Relaxed structures: MgZnSn

In MgZnSn, one Zn atom in 8 was replaced by Co, Ga or In. All runs used one cell of 24 atoms, in which the atoms and the lattice relaxed.

Co substituting for Zn in MgZnSn (Cmc21), 1 in 8, relaxed in r2SCAN:
24
Lattice="-2.2022 3.8335 7.3052 2.2159 -3.8254 7.3051 4.4353 7.6687 0.0087" pbc="T T T"
Mg 0.022 0.014 3.641
Mg 2.204 3.825 3.617
Zn 2.245 1.266 4.711
Zn 4.433 5.114 4.745
Sn 4.44 2.55 5.62
Sn 0.007 2.557 5.628
Sn 2.217 6.403 5.62
Sn 2.216 -1.272 5.685
Mg 2.222 3.838 7.245
Mg 2.218 -3.753 7.334
Mg 0.068 -0.028 7.335
Mg 4.365 -0.03 7.321
Co 2.218 -1.27 8.246
Zn 0.037 2.575 8.447
Zn 4.405 2.579 8.445
Zn 2.224 6.358 8.445
Sn 2.226 1.117 9.188
Sn -0.13 5.201 9.188
Sn 4.589 5.204 9.194
Sn 2.225 8.944 9.265
Mg 2.223 3.836 10.667
Mg 0.032 0.014 10.946
Zn 2.226 1.316 12.017
Zn 4.431 5.113 12.036

Co substituting for Zn in MgZnSn (Cmc21), 1 in 8, relaxed in PBEsol (doubtful: it relaxed to a cell whose proportions differ from the given one's by over 8%):
24
Lattice="-2.1982 3.8198 7.2675 2.2074 -3.8155 7.268 4.4215 7.6445 0.0053" pbc="T T T"
Mg 0.019 0.003 3.61
Mg 2.204 3.818 3.592
Zn 2.234 1.266 4.689
Zn 4.416 5.095 4.739
Sn 2.212 -1.267 5.648
Sn 0.003 2.546 5.6
Sn 4.427 2.534 5.597
Sn 2.204 6.385 5.596
Mg 2.212 3.823 7.198
Mg 2.21 -3.752 7.275
Mg 0.059 -0.026 7.275
Mg 4.359 -0.027 7.272
Co 2.21 -1.268 8.195
Zn 0.039 2.568 8.431
Zn 4.383 2.573 8.428
Zn 2.216 6.329 8.428
Sn 2.216 1.1 9.136
Sn -0.142 5.188 9.136
Sn 4.583 5.192 9.137
Sn 2.214 8.913 9.214
Mg 2.213 3.822 10.608
Mg 0.018 0.014 10.878
Zn 2.217 1.304 11.957
Zn 4.416 5.094 11.969

Co substituting for Zn in MgZnSn (Cmc21), 1 in 8, relaxed in HSE06:
24
Lattice="-2.2188 3.8649 7.3126 2.239 -3.852 7.3119 4.4497 7.7122 0.0132" pbc="T T T"
Mg 0.019 -0.003 3.635
Mg 2.22 3.854 3.597
Zn 2.252 1.281 4.736
Zn 4.443 5.139 4.794
Sn 0.008 2.576 5.646
Sn 4.466 2.557 5.642
Sn 2.217 6.446 5.642
Sn 2.239 -1.28 5.673
Mg 2.235 3.862 7.207
Mg 2.249 -3.77 7.31
Mg 0.087 -0.029 7.309
Mg 4.395 -0.036 7.309
Co 2.243 -1.279 8.212
Zn 0.047 2.599 8.507
Zn 4.423 2.599 8.51
Zn 2.235 6.39 8.509
Sn 2.237 1.085 9.191
Sn -0.168 5.253 9.191
Sn 4.651 5.257 9.202
Sn 2.225 9.003 9.278
Mg 2.231 3.861 10.627
Mg 0.012 0.026 10.947
Zn 2.243 1.314 12.047
Zn 4.459 5.147 12.088

Ga substituting for Zn in MgZnSn (Cmc21), 1 in 8, relaxed in r2SCAN:
24
Lattice="-2.2489 3.8937 7.3236 2.2492 -3.8941 7.324 4.4857 7.7807 -0.0002" pbc="T T T"
Mg 2.253 3.896 3.616
Mg 4.475 7.771 3.617
Zn 2.233 1.3 4.745
Zn 4.489 5.186 4.744
Sn 2.246 -1.3 5.592
Sn 0.009 2.601 5.587
Sn 4.481 2.598 5.6
Sn 2.242 6.473 5.599
Mg 4.446 7.808 7.237
Mg 2.245 3.891 7.288
Ga 2.244 -1.301 8.42
Zn -0.007 2.591 8.387
Zn 4.498 2.589 8.399
Zn 2.244 6.493 8.399
Sn 2.24 1.339 9.278
Sn 0.031 5.163 9.278
Sn 4.449 5.163 9.285
Sn 2.244 9.083 9.262
Mg 4.471 7.776 10.94
Mg 2.248 3.893 11.045
Zn 2.243 1.283 12.069
Zn 4.499 5.192 12.082
Mg 2.287 3.915 14.585
Mg 4.49 7.732 14.561

Ga substituting for Zn in MgZnSn (Cmc21), 1 in 8, relaxed in PBEsol (doubtful: it relaxed to a cell whose proportions differ from the given one's by over 8%):
24
Lattice="-2.246 3.8917 7.2529 2.2447 -3.8935 7.2535 4.476 7.7767 -0.0014" pbc="T T T"
Mg 2.239 3.888 3.554
Mg 4.463 7.768 3.554
Zn 2.229 1.292 4.73
Zn 4.477 5.182 4.714
Sn 2.237 -1.302 5.547
Sn 0.004 2.598 5.52
Sn 4.473 2.597 5.536
Sn 2.238 6.472 5.536
Mg 2.242 3.892 7.186
Mg 4.448 7.8 7.157
Zn -0.009 2.589 8.315
Zn 4.493 2.587 8.333
Zn 2.24 6.494 8.332
Ga 2.244 -1.299 8.399
Sn 2.235 1.352 9.187
Sn 0.044 5.152 9.187
Sn 4.43 5.154 9.188
Sn 2.238 9.077 9.166
Mg 4.463 7.767 10.808
Mg 2.238 3.887 10.916
Zn 2.232 1.284 11.983
Zn 4.483 5.184 11.987
Mg 2.275 3.91 14.429
Mg 4.481 7.74 14.41

Ga substituting for Zn in MgZnSn (Cmc21), 1 in 8, relaxed in HSE06:
24
Lattice="-2.2682 3.9259 7.3066 2.2669 -3.9253 7.3059 4.5254 7.8456 -0.0001" pbc="T T T"
Mg 2.274 3.93 3.568
Mg 4.514 7.835 3.564
Zn 2.252 1.311 4.778
Zn 4.53 5.232 4.779
Sn 2.268 -1.308 5.588
Sn 0.007 2.621 5.575
Sn 4.52 2.618 5.586
Sn 2.261 6.53 5.586
Mg 2.264 3.924 7.226
Mg 4.486 7.871 7.179
Ga 2.263 -1.311 8.44
Zn -0.008 2.613 8.406
Zn 4.536 2.611 8.419
Zn 2.262 6.547 8.419
Sn 2.264 9.159 9.244
Sn 2.258 1.342 9.258
Sn 0.023 5.211 9.258
Sn 4.495 5.212 9.258
Mg 4.509 7.843 10.87
Mg 2.266 3.926 10.969
Zn 2.261 1.296 12.084
Zn 4.537 5.237 12.088
Mg 2.304 3.948 14.512
Mg 4.527 7.799 14.485

In substituting for Zn in MgZnSn (Cmc21), 1 in 8, relaxed in r2SCAN:
24
Lattice="-2.2626 3.9176 7.3839 2.2609 -3.9162 7.3826 4.5147 7.8287 0.0003" pbc="T T T"
Mg 2.259 3.916 3.608
Mg 4.498 7.828 3.604
Zn 4.513 5.218 4.724
Zn 2.243 1.305 4.8
Sn 2.235 -1.32 5.613
Sn 0.023 2.625 5.61
Sn 4.492 2.641 5.651
Sn 2.271 6.487 5.653
Mg 4.419 7.898 7.218
Mg 0.099 7.892 7.275
Mg 2.258 3.915 7.351
Zn -0.013 2.605 8.436
Zn 4.534 2.614 8.456
Zn 2.269 6.538 8.458
In 2.248 -1.312 8.566
Sn 2.259 9.139 9.318
Sn 2.256 1.464 9.403
Sn 0.132 5.141 9.402
Sn 4.376 5.138 9.432
Mg 4.504 7.816 10.987
Mg 2.265 3.921 11.275
Zn 2.25 1.292 12.185
Zn 4.529 5.228 12.229
Mg 4.525 7.713 14.601

In substituting for Zn in MgZnSn (Cmc21), 1 in 8, relaxed in PBEsol (doubtful: it relaxed to a cell whose proportions differ from the given one's by over 8%):
24
Lattice="-2.2604 3.9157 7.3077 2.2615 -3.9151 7.3077 4.4991 7.8176 0.0007" pbc="T T T"
Mg 2.243 3.905 3.55
Mg 4.479 7.821 3.545
Zn 4.5 5.208 4.695
Zn 2.239 1.296 4.788
Sn 0.012 2.618 5.533
Sn 2.228 -1.324 5.571
Sn 4.49 2.634 5.578
Sn 2.266 6.486 5.578
Mg 2.254 3.911 7.225
Mg 4.432 7.876 7.151
Zn -0.016 2.602 8.346
Zn 4.535 2.603 8.373
Zn 2.262 6.54 8.373
In 2.252 -1.31 8.553
Sn 2.25 9.13 9.218
Sn 2.252 1.485 9.305
Sn 0.151 5.124 9.305
Sn 4.344 5.118 9.323
Mg 4.492 7.799 10.852
Mg 2.251 3.91 11.145
Zn 2.242 1.291 12.096
Zn 4.51 5.214 12.123
Mg 2.337 3.959 14.506
Mg 4.517 7.731 14.458

In substituting for Zn in MgZnSn (Cmc21), 1 in 8, relaxed in HSE06:
24
Lattice="-2.2814 3.9462 7.3682 2.281 -3.9445 7.3671 4.5529 7.8853 0.0008" pbc="T T T"
Mg 4.537 7.883 3.547
Mg 2.279 3.946 3.567
Zn 2.263 1.316 4.837
Zn 4.552 5.256 4.762
Sn 2.258 -1.328 5.607
Sn 0.019 2.642 5.603
Sn 4.535 2.654 5.642
Sn 2.288 6.541 5.642
Mg 4.467 7.945 7.166
Mg 2.276 3.942 7.296
Zn -0.017 2.621 8.456
Zn 4.575 2.631 8.474
Zn 2.289 6.586 8.474
In 2.271 -1.32 8.578
Sn 2.275 9.203 9.306
Sn 2.276 1.465 9.388
Sn 0.126 5.184 9.387
Sn 4.426 5.183 9.407
Mg 4.541 7.877 10.914
Mg 2.285 3.952 11.199
Zn 2.271 1.303 12.205
Zn 4.569 5.267 12.232
Mg 4.562 7.781 14.533
Mg 2.374 3.998 14.6
